Relaxed structures: P-6m2 LiPd(10-10) on Fm-3m Cu(111)

5 cells of LiPd(10-10) on 10 of Cu(111), with [2-42-3] along [2-31]; the film is strained by +0.4% and −3.6% in the plane and +1.9% along its normal. The learned potential PET-MAD placed the film on the substrate, for up to three pairs of terminations. DFT then relaxed up to 6 Å on each side of the interface, with the rest of the substrate held and the rest of the film rigid, and the same atoms of each slab alone.

The interface (60 Cu, 25 Li and 25 Pd atoms), relaxed in r2SCAN+rVV10:
110
Lattice="-1.262 6.5574 0 -7.5718 -4.3716 0 0 0 35.84" pbc="T T F"
Cu -7.571 -1.462 6.511
Cu -5.047 -1.462 6.511
Cu -6.309 0.724 6.511
Cu -3.785 0.724 6.511
Cu -1.261 0.724 6.511
Cu -7.571 2.909 6.511
Cu -5.047 2.909 6.511
Cu -2.523 2.909 6.511
Cu -3.785 5.095 6.511
Cu -1.261 5.095 6.511
Cu -7.572 -2.92 8.539
Cu -6.31 -0.734 8.539
Cu -3.786 -0.734 8.539
Cu -7.572 1.452 8.539
Cu -5.048 1.452 8.539
Cu -2.524 1.452 8.539
Cu -6.31 3.638 8.539
Cu -3.786 3.638 8.539
Cu -1.262 3.638 8.539
Cu -2.524 5.823 8.539
Cu -7.567 -4.369 10.571
Cu -6.305 -2.184 10.571
Cu -3.781 -2.184 10.571
Cu -7.567 0.002 10.571
Cu -5.043 0.002 10.571
Cu -2.519 0.002 10.571
Cu -6.305 2.188 10.571
Cu -3.781 2.188 10.571
Cu -1.257 2.188 10.571
Cu -2.519 4.374 10.571
Cu -6.315 -3.64 12.639
Cu -5.059 -1.457 12.632
Cu -2.526 -1.454 12.61
Cu -7.568 -1.448 12.622
Cu -6.317 0.73 12.645
Cu -3.796 0.732 12.617
Cu -1.267 0.75 12.603
Cu -5.06 2.916 12.629
Cu -2.528 2.926 12.609
Cu -1.259 5.118 12.608
Cu -3.772 -0.761 14.64
Cu -1.259 -0.684 14.616
Cu -2.55 1.464 14.643
Cu -1.252 3.674 14.628
Cu -7.582 -2.9 14.674
Cu -6.329 -0.746 14.72
Cu -7.585 1.442 14.711
Cu -5.043 1.436 14.685
Cu -6.328 3.628 14.702
Cu -3.791 3.613 14.652
Cu -1.359 2.271 16.615
Cu -2.517 4.485 16.568
Cu -4.97 -0.123 16.664
Cu -2.499 0.049 16.688
Cu -0.017 0.051 16.742
Cu -6.261 2.116 16.71
Cu -5.022 4.292 16.701
Cu -6.323 -2.232 16.826
Cu -3.803 2.166 16.839
Cu -7.552 -0.01 16.907
Pd -3.418 -0.989 18.815
Pd -2.675 3.683 18.826
Pd -5.441 0.805 18.856
Pd -0.519 2.101 18.869
Pd -7.446 2.503 18.866
Li -1.012 -0.392 19.223
Li -5.05 3.16 19.307
Li -5.774 -1.602 19.377
Li -2.972 1.353 19.351
Li -7.854 0.114 19.529
Pd -7.187 -3.203 21.215
Pd -4.409 -0.126 21.184
Pd -6.44 1.612 21.219
Pd -1.627 2.921 21.2
Pd -3.647 4.678 21.155
Li -4.783 -2.538 21.936
Li -2.012 0.515 21.934
Li -4.034 2.277 21.912
Li -6.801 -0.801 21.975
Li -1.276 5.337 21.979
Pd -3.399 -1.013 23.563
Pd -5.415 0.738 23.58
Pd -0.63 2.046 23.585
Pd -7.438 2.487 23.594
Pd -2.652 3.795 23.568
Li -5.8 -1.668 24.461
Li -1.004 -0.357 24.461
Li -7.819 0.08 24.461
Li -3.023 1.392 24.461
Li -5.042 3.14 24.461
Pd -7.187 -3.196 25.996
Pd -4.41 -0.136 25.996
Pd -6.43 1.613 25.996
Pd -1.634 2.924 25.996
Pd -3.653 4.673 25.996
Li -4.787 -2.54 26.912
Li -6.806 -0.792 26.912
Li -2.01 0.52 26.912
Li -4.029 2.268 26.912
Li -1.253 5.329 26.912
Pd -3.401 -1.009 28.401
Pd -5.42 0.74 28.401
Pd -0.625 2.051 28.401
Pd -7.439 2.489 28.401
Pd -2.644 3.8 28.401
Li -5.8 -1.665 29.412
Li -1.004 -0.353 29.412
Li -7.819 0.084 29.412
Li -3.024 1.395 29.412
Li -5.043 3.144 29.412

The strained slab of P-6m2 LiPd(10-10) alone (25 Li and 25 Pd atoms), relaxed in r2SCAN+rVV10:
50
Lattice="-1.262 6.5574 0 -7.5718 -4.3716 0 0 0 24" pbc="T T F"
Pd -3.405 -1.016 6.708
Pd -5.425 0.732 6.707
Pd -0.628 2.045 6.707
Pd -7.444 2.48 6.707
Pd -2.647 3.793 6.708
Li -5.803 -1.673 7.218
Li -1.008 -0.36 7.216
Li -7.822 0.076 7.216
Li -3.026 1.387 7.211
Li -5.046 3.135 7.211
Pd -7.192 -3.203 9.045
Pd -4.416 -0.143 9.045
Pd -6.435 1.605 9.045
Pd -1.64 2.916 9.044
Pd -3.658 4.666 9.045
Li -4.791 -2.55 9.796
Li -6.814 -0.8 9.798
Li -2.019 0.51 9.797
Li -4.035 2.258 9.793
Li -1.261 5.319 9.797
Pd -3.407 -1.017 11.426
Pd -5.426 0.732 11.426
Pd -0.631 2.043 11.426
Pd -7.446 2.479 11.426
Pd -2.651 3.79 11.426
Li -5.805 -1.674 12.306
Li -1.009 -0.363 12.306
Li -7.824 0.074 12.306
Li -3.028 1.386 12.306
Li -5.048 3.134 12.306
Pd -7.192 -3.202 13.84
Pd -4.415 -0.142 13.84
Pd -6.435 1.607 13.84
Pd -1.639 2.918 13.84
Pd -3.658 4.667 13.84
Li -4.792 -2.546 14.756
Li -6.811 -0.798 14.756
Li -2.015 0.514 14.756
Li -4.034 2.262 14.756
Li -1.258 5.322 14.756
Pd -3.406 -1.015 16.246
Pd -5.425 0.734 16.246
Pd -0.63 2.045 16.246
Pd -7.444 2.483 16.246
Pd -2.649 3.794 16.246
Li -5.805 -1.671 17.257
Li -1.01 -0.359 17.257
Li -7.824 0.078 17.257
Li -3.029 1.389 17.257
Li -5.048 3.138 17.257
